Relaxed structures from a DFT study of Re on Rh's site at the 1/2⟨110⟩ 60° dislocation in Rh (Fm-3m)

They can include metastable forms and reference structures, such as a clean host or a free molecule. Learned potentials proposed many of the starting structures, and made any amorphous part.

The defect in the dipole's cell (ReRh629), relaxed in PBEsol with the first 429 atoms held:
630
Lattice="40.6923 0 -0.6684 1.2043 26.2167 0.6924 0 0 8.0214" pbc="T T T"
Rh 39.639 9.877 -0.299
Rh 38.204 7.618 -0.202
Rh 35.098 9.699 -0.171
Rh 36.579 11.949 -0.233
Rh 33.527 14.043 -0.163
Rh 35.337 3.162 -0.056
Rh 32.133 5.243 -0.098
Rh 36.815 5.379 -0.078
Rh 24.398 7.395 -0.107
Rh 29.011 7.377 -0.102
Rh 19.806 7.525 -0.113
Rh 33.62 7.463 -0.122
Rh 25.966 9.565 -0.075
Rh 30.534 9.587 -0.102
Rh 21.406 9.667 -0.066
Rh 27.502 11.751 -0.056
Rh 32.038 11.811 -0.119
Rh 38.6 1.124 0.007
Rh 40.088 3.338 0.003
Rh 22.964 11.813 -0.026
Rh 2.021 7.829 0.24
Rh 0.868 5.543 0.703
Rh 38.303 25.131 0.701
Rh 2.701 1.299 0.774
Rh 40.088 20.876 0.786
Rh 41.566 23.092 0.764
Rh 7.524 1.367 0.937
Rh 4.237 3.482 0.891
Rh 40.325 14.306 0.942
Rh 38.699 18.637 0.91
Rh 12.33 1.321 1.006
Rh 9.119 3.534 1.036
Rh 40.47 7.722 1.049
Rh 38.845 12.043 1.031
Rh 37.264 16.377 1.008
Rh 13.991 3.427 1.091
Rh 5.761 5.64 1.101
Rh 37.373 9.78 1.11
Rh 35.793 14.118 1.095
Rh 34.471 5.305 1.249
Rh 15.682 5.508 1.171
Rh 10.679 5.668 1.161
Rh 22.096 7.448 1.227
Rh 26.704 7.371 1.234
Rh 31.317 7.41 1.23
Rh 35.918 7.533 1.186
Rh 17.535 7.624 1.223
Rh 13.092 7.872 1.235
Rh 32.817 9.634 1.207
Rh 34.31 11.87 1.167
Rh 36.211 1.033 1.312
Rh 37.709 3.246 1.306
Rh 39.172 5.462 1.281
Rh 8.712 7.89 1.279
Rh 23.683 9.601 1.267
Rh 28.251 9.561 1.252
Rh 19.139 9.757 1.275
Rh 14.644 9.988 1.295
Rh 10.167 10.113 1.344
Rh 25.233 11.763 1.299
Rh 29.769 11.771 1.255
Rh 20.701 11.896 1.32
Rh 16.198 12.118 1.341
Rh 4.257 7.856 1.431
Rh 5.706 10.07 1.444
Rh 7.198 12.293 1.428
Rh 11.697 12.292 1.371
Rh 17.765 14.255 1.383
Rh 13.247 14.443 1.402
Rh 8.709 14.504 1.432
Rh 14.805 16.59 1.442
Rh 2.382 25.305 1.436
Rh 2.685 12.212 1.54
Rh 4.172 14.444 1.496
Rh 1.112 16.556 1.548
Rh 5.676 16.668 1.478
Rh 10.244 16.691 1.451
Rh 16.405 18.732 1.489
Rh 2.59 18.792 1.498
Rh 7.199 18.879 1.478
Rh 11.812 18.861 1.483
Rh 4.077 21.012 1.474
Rh 13.427 21.012 1.526
Rh 8.749 21.069 1.501
Rh 5.6 23.218 1.488
Rh 7.151 25.407 1.544
Rh 1.209 9.975 1.613
Rh 15.054 23.141 1.586
Rh 10.326 23.24 1.551
Rh 11.919 25.398 1.622
Rh 16.687 25.248 1.658
Rh 0.304 1.219 2.051
Rh 1.797 3.434 2.077
Rh 37.731 20.793 2.1
Rh 39.194 23.009 2.075
Rh 40.692 25.222 2.07
Rh 5.11 1.342 2.204
Rh 40.986 18.722 2.196
Rh 9.931 1.367 2.315
Rh 6.673 3.512 2.323
Rh 3.327 5.594 2.303
Rh 41.111 12.137 2.288
Rh 39.531 16.474 2.272
Rh 14.732 1.227 2.363
Rh 16.392 3.313 2.441
Rh 11.568 3.517 2.406
Rh 39.639 9.877 2.374
Rh 36.579 11.949 2.441
Rh 38.059 14.212 2.351
Rh 18.073 5.403 2.511
Rh 13.223 5.612 2.504
Rh 8.193 5.663 2.482
Rh 38.204 7.618 2.472
Rh 35.098 9.699 2.502
Rh 33.527 14.043 2.511
Rh 35.337 3.162 2.617
Rh 32.133 5.243 2.576
Rh 36.815 5.379 2.596
Rh 24.398 7.395 2.567
Rh 29.011 7.377 2.572
Rh 19.806 7.525 2.561
Rh 33.62 7.463 2.552
Rh 15.296 7.746 2.563
Rh 10.905 7.923 2.589
Rh 25.966 9.565 2.599
Rh 30.534 9.587 2.572
Rh 21.406 9.667 2.608
Rh 16.886 9.868 2.619
Rh 22.964 11.813 2.648
Rh 27.502 11.751 2.618
Rh 32.038 11.811 2.554
Rh 38.6 1.124 2.681
Rh 40.088 3.338 2.677
Rh 6.492 7.859 2.666
Rh 7.936 10.096 2.723
Rh 12.404 10.082 2.652
Rh 18.446 12.002 2.666
Rh 13.949 12.223 2.691
Rh 9.446 12.31 2.731
Rh 20.013 14.139 2.709
Rh 15.511 14.36 2.73
Rh 4.946 12.263 2.812
Rh 6.442 14.485 2.795
Rh 10.978 14.492 2.751
Rh 17.072 16.499 2.775
Rh 3.393 16.621 2.843
Rh 7.96 16.694 2.798
Rh 12.528 16.655 2.783
Rh 4.893 18.845 2.82
Rh 14.114 18.809 2.823
Rh 9.506 18.885 2.816
Rh 1.739 20.95 2.801
Rh 6.413 21.054 2.822
Rh 3.238 23.165 2.794
Rh 4.764 25.371 2.82
Rh 2.021 7.829 2.913
Rh 3.464 10.04 2.855
Rh 1.901 14.385 2.884
Rh 15.775 20.943 2.871
Rh 11.086 21.055 2.852
Rh 7.963 23.243 2.859
Rh 12.687 23.206 2.908
Rh 9.538 25.418 2.928
Rh 14.3 25.339 2.979
Rh 2.701 1.299 3.447
Rh 0.868 5.543 3.376
Rh 41.566 23.092 3.438
Rh 38.303 25.131 3.375
Rh 40.088 20.876 3.459
Rh 7.524 1.367 3.611
Rh 4.237 3.482 3.565
Rh 40.325 14.306 3.616
Rh 38.699 18.637 3.584
Rh 12.33 1.321 3.679
Rh 9.119 3.534 3.71
Rh 40.47 7.722 3.722
Rh 38.845 12.043 3.705
Rh 37.264 16.377 3.682
Rh 13.991 3.427 3.765
Rh 15.682 5.508 3.845
Rh 5.761 5.64 3.775
Rh 10.679 5.668 3.835
Rh 37.373 9.78 3.784
Rh 34.31 11.87 3.84
Rh 35.793 14.118 3.769
Rh 34.471 5.305 3.923
Rh 22.096 7.448 3.901
Rh 26.704 7.371 3.908
Rh 31.317 7.41 3.904
Rh 35.918 7.533 3.86
Rh 17.535 7.624 3.897
Rh 13.092 7.872 3.909
Rh 23.683 9.601 3.941
Rh 28.251 9.561 3.926
Rh 32.817 9.634 3.881
Rh 19.139 9.757 3.949
Rh 29.769 11.771 3.929
Rh 36.211 1.033 3.985
Rh 37.709 3.246 3.98
Rh 39.172 5.462 3.955
Rh 8.712 7.89 3.953
Rh 14.644 9.988 3.969
Rh 10.167 10.113 4.018
Rh 25.233 11.763 3.972
Rh 20.7 11.896 3.994
Rh 16.198 12.118 4.015
Rh 11.697 12.292 4.044
Rh 4.257 7.856 4.105
Rh 5.706 10.07 4.117
Rh 7.198 12.293 4.102
Rh 17.765 14.255 4.057
Rh 13.247 14.443 4.076
Rh 8.709 14.504 4.106
Rh 14.805 16.59 4.116
Rh 10.244 16.691 4.125
Rh 4.077 21.012 4.148
Rh 2.382 25.305 4.11
Rh 2.685 12.212 4.213
Rh 4.172 14.444 4.17
Rh 1.112 16.556 4.222
Rh 5.676 16.668 4.152
Rh 16.405 18.732 4.162
Rh 2.59 18.792 4.172
Rh 7.199 18.879 4.152
Rh 11.812 18.861 4.156
Rh 13.427 21.012 4.2
Rh 8.749 21.069 4.175
Rh 5.6 23.218 4.161
Rh 10.326 23.24 4.225
Rh 7.151 25.407 4.217
Rh 1.209 9.975 4.286
Rh 15.054 23.141 4.26
Rh 16.687 25.248 4.332
Rh 11.919 25.398 4.295
Rh 0.304 1.219 4.725
Rh 39.194 23.009 4.749
Rh 40.692 25.222 4.744
Rh 1.797 3.434 4.751
Rh 37.731 20.793 4.774
Rh 5.11 1.342 4.877
Rh 39.531 16.474 4.946
Rh 40.986 18.722 4.87
Rh 14.732 1.227 5.036
Rh 9.931 1.367 4.989
Rh 6.672 3.512 4.996
Rh 3.327 5.594 4.977
Rh 39.639 9.877 5.048
Rh 41.111 12.137 4.962
Rh 38.059 14.212 5.025
Rh 16.392 3.313 5.115
Rh 11.568 3.517 5.079
Rh 38.204 7.618 5.146
Rh 36.579 11.949 5.114
Rh 32.133 5.243 5.25
Rh 18.073 5.403 5.184
Rh 13.223 5.612 5.177
Rh 8.193 5.663 5.156
Rh 24.398 7.395 5.241
Rh 29.011 7.377 5.246
Rh 19.806 7.525 5.234
Rh 33.62 7.463 5.226
Rh 15.296 7.746 5.237
Rh 30.534 9.587 5.246
Rh 35.098 9.699 5.176
Rh 32.038 11.811 5.228
Rh 33.527 14.043 5.185
Rh 35.337 3.162 5.291
Rh 40.088 3.338 5.35
Rh 36.815 5.379 5.27
Rh 6.492 7.859 5.34
Rh 10.905 7.923 5.263
Rh 25.966 9.565 5.272
Rh 21.406 9.667 5.282
Rh 16.886 9.868 5.293
Rh 12.404 10.082 5.325
Rh 22.964 11.813 5.321
Rh 27.502 11.751 5.292
Rh 18.446 12.002 5.34
Rh 38.6 1.124 5.354
Rh 7.936 10.096 5.397
Rh 13.949 12.223 5.365
Rh 9.446 12.31 5.404
Rh 20.013 14.139 5.382
Rh 15.511 14.36 5.403
Rh 10.978 14.492 5.425
Rh 17.072 16.499 5.448
Rh 3.464 10.04 5.529
Rh 4.946 12.263 5.486
Rh 6.442 14.485 5.469
Rh 3.393 16.621 5.517
Rh 7.96 16.694 5.472
Rh 12.528 16.655 5.456
Rh 4.893 18.845 5.494
Rh 14.114 18.809 5.497
Rh 9.506 18.885 5.49
Rh 1.739 20.95 5.475
Rh 15.775 20.943 5.544
Rh 6.413 21.054 5.496
Rh 11.086 21.055 5.526
Rh 3.238 23.165 5.468
Rh 7.963 23.243 5.533
Rh 4.764 25.371 5.494
Rh 2.021 7.829 5.587
Rh 1.901 14.385 5.557
Rh 12.687 23.206 5.582
Rh 9.538 25.418 5.602
Rh 14.3 25.339 5.653
Rh 0.868 5.543 6.05
Rh 38.303 25.131 6.049
Rh 2.701 1.299 6.121
Rh 40.088 20.876 6.133
Rh 41.566 23.092 6.112
Rh 4.237 3.482 6.239
Rh 7.524 1.367 6.284
Rh 40.325 14.306 6.29
Rh 38.699 18.637 6.258
Rh 12.33 1.321 6.353
Rh 13.991 3.427 6.438
Rh 9.119 3.534 6.383
Rh 5.761 5.64 6.449
Rh 40.47 7.722 6.396
Rh 38.845 12.043 6.378
Rh 35.793 14.118 6.442
Rh 37.264 16.377 6.356
Rh 15.682 5.508 6.518
Rh 10.679 5.668 6.509
Rh 35.918 7.533 6.533
Rh 37.373 9.78 6.457
Rh 34.31 11.87 6.514
Rh 34.471 5.305 6.596
Rh 39.172 5.462 6.629
Rh 22.096 7.448 6.574
Rh 26.704 7.371 6.581
Rh 31.317 7.41 6.577
Rh 17.535 7.624 6.571
Rh 8.712 7.89 6.627
Rh 13.092 7.872 6.583
Rh 23.683 9.601 6.614
Rh 28.251 9.561 6.599
Rh 32.817 9.634 6.554
Rh 19.139 9.757 6.622
Rh 14.644 9.988 6.643
Rh 25.233 11.763 6.646
Rh 29.769 11.771 6.602
Rh 36.211 1.033 6.659
Rh 37.709 3.246 6.654
Rh 10.167 10.113 6.691
Rh 20.701 11.896 6.667
Rh 16.198 12.118 6.689
Rh 11.697 12.292 6.718
Rh 17.765 14.255 6.731
Rh 4.257 7.856 6.778
Rh 5.706 10.071 6.791
Rh 7.198 12.293 6.775
Rh 4.172 14.444 6.843
Rh 13.247 14.443 6.75
Rh 8.709 14.504 6.78
Rh 14.805 16.59 6.79
Rh 5.676 16.668 6.826
Rh 10.244 16.691 6.799
Rh 16.405 18.732 6.836
Rh 2.59 18.792 6.846
Rh 7.199 18.879 6.826
Rh 11.812 18.861 6.83
Rh 4.077 21.012 6.821
Rh 8.749 21.069 6.848
Rh 5.6 23.218 6.835
Rh 2.382 25.305 6.784
Rh 2.685 12.212 6.887
Rh 1.112 16.556 6.895
Rh 13.427 21.012 6.874
Rh 15.054 23.141 6.934
Rh 10.326 23.24 6.898
Rh 7.151 25.407 6.891
Rh 1.209 9.975 6.96
Rh 16.687 25.248 7.006
Rh 11.919 25.398 6.969
Rh 0.304 1.219 7.398
Rh 1.797 3.434 7.424
Rh 37.731 20.793 7.447
Rh 39.194 23.009 7.422
Rh 40.692 25.222 7.417
Rh 40.986 18.722 7.544
Rh 5.11 1.342 7.551
Rh 41.111 12.137 7.635
Rh 39.531 16.474 7.62
Rh 14.732 1.227 7.71
Rh 9.931 1.367 7.662
Rh 6.672 3.512 7.67
Rh 3.327 5.594 7.651
Rh 38.059 14.212 7.698
Rh 16.392 3.313 7.788
Rh 11.568 3.517 7.753
Rh 8.193 5.663 7.829
Rh 18.073 5.403 7.858
Rh 13.223 5.612 7.851
Rh 15.296 7.746 7.911
Rh 10.905 7.924 7.936
Rh 6.492 7.859 8.014
Rh 16.886 9.868 7.967
Rh 12.404 10.082 7.999
Rh 18.446 12.002 8.014
Rh 13.949 12.223 8.038
Rh 7.936 10.096 8.07
Rh 9.446 12.31 8.078
Rh 20.013 14.139 8.057
Rh 15.511 14.36 8.078
Rh 6.442 14.485 8.143
Rh 10.978 14.492 8.1
Rh 17.072 16.499 8.123
Rh 7.96 16.694 8.146
Rh 12.528 16.655 8.131
Rh 1.739 20.95 8.149
Rh 3.238 23.165 8.142
Rh 3.464 10.04 8.202
Rh 4.946 12.263 8.16
Rh 1.901 14.385 8.232
Rh 3.393 16.621 8.191
Rh 4.893 18.845 8.168
Rh 14.114 18.809 8.171
Rh 9.506 18.885 8.164
Rh 15.775 20.943 8.219
Rh 6.413 21.054 8.171
Rh 11.086 21.055 8.2
Rh 7.963 23.243 8.207
Rh 4.764 25.371 8.168
Rh 12.687 23.206 8.256
Rh 14.3 25.339 8.327
Rh 9.538 25.418 8.276
Rh 19.524 1.009 -0.284
Rh 24.294 0.858 -0.246
Rh 29.069 0.858 -0.168
Rh 25.885 3.016 -0.177
Rh 21.156 3.115 -0.211
Rh 22.783 5.245 -0.151
Rh 33.827 0.948 -0.061
Rh 30.611 3.039 -0.113
Rh 27.462 5.187 -0.126
Rh 29.014 13.961 -0.051
Rh 24.513 13.965 0.006
Rh 26.046 16.14 0.033
Rh 23.123 18.388 0.141
Rh 27.505 18.356 0.096
Rh 25.523 20.599 0.221
Rh 30.445 20.609 0.268
Re 27.085 22.695 0.334
Rh 22.231 22.831 0.282
Rh 23.876 24.938 0.369
Rh 28.66 24.877 0.429
Rh 31.957 22.77 0.484
Rh 33.5 24.952 0.601
Rh 35.344 20.712 0.673
Rh 36.815 22.917 0.704
Rh 17.13 1.117 1.04
Rh 26.67 0.838 1.117
Rh 21.914 0.916 1.069
Rh 23.522 3.052 1.139
Rh 18.78 3.206 1.114
Rh 34.19 18.428 1.138
Rh 31.445 0.882 1.229
Rh 28.247 3.014 1.19
Rh 25.124 5.203 1.196
Rh 29.798 5.203 1.227
Rh 20.436 5.313 1.178
Rh 31.266 13.992 1.239
Rh 32.747 16.216 1.196
Rh 32.972 3.09 1.255
Rh 26.766 13.943 1.319
Rh 28.276 16.159 1.328
Rh 22.262 14.033 1.359
Rh 23.808 16.175 1.398
Rh 19.326 16.389 1.431
Rh 29.721 18.395 1.386
Rh 25.312 18.326 1.46
Rh 20.917 18.511 1.486
Rh 22.989 20.653 1.548
Rh 18.139 20.853 1.538
Rh 28.01 20.593 1.569
Rh 24.692 22.737 1.63
Rh 19.819 22.944 1.607
Rh 32.88 20.665 1.742
Rh 29.494 22.742 1.704
Rh 26.288 24.877 1.719
Rh 21.483 25.028 1.685
Rh 31.091 24.905 1.843
Rh 34.415 22.821 1.971
Rh 35.906 25.036 1.998
Rh 36.434 18.532 2.334
Rh 24.284 0.871 2.435
Rh 19.523 1.01 2.389
Rh 35.003 16.279 2.438
Rh 29.056 0.846 2.501
Rh 25.885 3.018 2.496
Rh 21.156 3.115 2.463
Rh 22.784 5.243 2.524
Rh 27.462 5.188 2.548
Rh 33.829 0.95 2.613
Rh 30.609 3.036 2.561
Rh 29.015 13.963 2.623
Rh 30.507 16.186 2.607
Rh 31.954 18.404 2.622
Rh 24.513 13.964 2.679
Rh 26.044 16.131 2.707
Rh 21.569 16.27 2.755
Rh 23.123 18.388 2.814
Rh 27.498 18.36 2.776
Rh 18.677 18.632 2.827
Rh 25.514 20.572 2.9
Rh 30.443 20.627 2.945
Rh 20.525 20.748 2.878
Rh 17.431 23.05 2.935
Rh 27.082 22.707 2.967
Rh 22.202 22.831 2.962
Rh 23.884 24.93 3.043
Rh 19.08 25.141 3.007
Rh 28.683 24.889 3.114
Rh 31.991 22.772 3.164
Rh 35.344 20.711 3.346
Rh 33.511 24.956 3.275
Rh 36.812 22.917 3.379
Rh 21.907 0.917 3.743
Rh 17.131 1.117 3.714
Rh 26.665 0.836 3.791
Rh 23.521 3.053 3.815
Rh 18.78 3.206 3.788
Rh 34.192 18.425 3.811
Rh 31.447 0.884 3.902
Rh 28.246 3.012 3.863
Rh 32.972 3.09 3.928
Rh 25.124 5.203 3.87
Rh 29.798 5.201 3.9
Rh 20.434 5.314 3.852
Rh 31.266 13.992 3.912
Rh 32.747 16.215 3.869
Rh 26.766 13.944 3.994
Rh 22.262 14.033 4.033
Rh 28.276 16.16 4.003
Rh 23.807 16.173 4.073
Rh 19.326 16.389 4.104
Rh 25.307 18.32 4.138
Rh 29.721 18.399 4.056
Rh 20.917 18.511 4.16
Rh 22.979 20.649 4.22
Rh 28.019 20.596 4.249
Rh 18.134 20.851 4.213
Rh 24.633 22.736 4.319
Rh 19.809 22.944 4.282
Rh 32.885 20.657 4.419
Rh 29.543 22.746 4.391
Rh 26.274 24.882 4.4
Rh 21.477 25.031 4.359
Rh 31.1 24.91 4.517
Rh 34.42 22.821 4.645
Rh 35.908 25.037 4.672
Rh 36.434 18.532 5.008
Rh 24.283 0.87 5.095
Rh 19.523 1.01 5.065
Rh 21.155 3.115 5.137
Rh 35.003 16.28 5.112
Rh 29.058 0.848 5.179
Rh 25.884 3.018 5.17
Rh 30.61 3.037 5.235
Rh 22.784 5.244 5.195
Rh 27.462 5.187 5.222
Rh 33.829 0.95 5.287
Rh 29.014 13.962 5.297
Rh 30.506 16.186 5.282
Rh 31.955 18.399 5.294
Rh 24.513 13.963 5.354
Rh 26.045 16.133 5.381
Rh 21.569 16.269 5.429
Rh 27.5 18.36 5.441
Rh 23.122 18.389 5.49
Rh 18.677 18.632 5.5
Rh 25.534 20.583 5.555
Rh 30.444 20.62 5.619
Rh 20.524 20.748 5.553
Rh 22.199 22.829 5.626
Rh 17.432 23.05 5.608
Rh 27.096 22.728 5.726
Rh 23.881 24.93 5.714
Rh 19.079 25.141 5.683
Rh 31.989 22.771 5.827
Rh 28.691 24.896 5.771
Rh 33.509 24.956 5.949
Rh 35.342 20.711 6.021
Rh 36.813 22.917 6.053
Rh 21.913 0.916 6.417
Rh 17.13 1.117 6.388
Rh 26.673 0.842 6.466
Rh 28.247 3.014 6.536
Rh 23.522 3.052 6.49
Rh 18.78 3.206 6.462
Rh 25.124 5.202 6.545
Rh 20.436 5.313 6.526
Rh 32.747 16.215 6.543
Rh 34.191 18.426 6.485
Rh 31.446 0.883 6.575
Rh 32.973 3.09 6.602
Rh 29.798 5.202 6.574
Rh 31.266 13.992 6.586
Rh 26.765 13.942 6.668
Rh 22.262 14.034 6.707
Rh 23.808 16.176 6.746
Rh 28.276 16.159 6.676
Rh 29.724 18.394 6.73
Rh 19.326 16.389 6.778
Rh 25.31 18.332 6.813
Rh 20.917 18.511 6.835
Rh 28.006 20.594 6.921
Rh 22.996 20.656 6.893
Rh 18.138 20.853 6.888
Rh 24.687 22.745 7
Rh 19.817 22.944 6.957
Rh 21.482 25.028 7.033
Rh 32.879 20.66 7.093
Rh 29.492 22.745 7.08
Rh 26.291 24.881 7.089
Rh 31.094 24.908 7.191
Rh 34.409 22.819 7.32
Rh 35.904 25.035 7.347
Rh 36.434 18.532 7.682
Rh 35.003 16.28 7.786
Rh 30.508 16.181 7.955
Rh 31.956 18.398 7.968
Rh 21.568 16.268 8.102
Rh 18.677 18.632 8.174
Rh 20.537 20.752 8.226
Rh 17.429 23.05 8.283
Rh 19.08 25.14 8.356
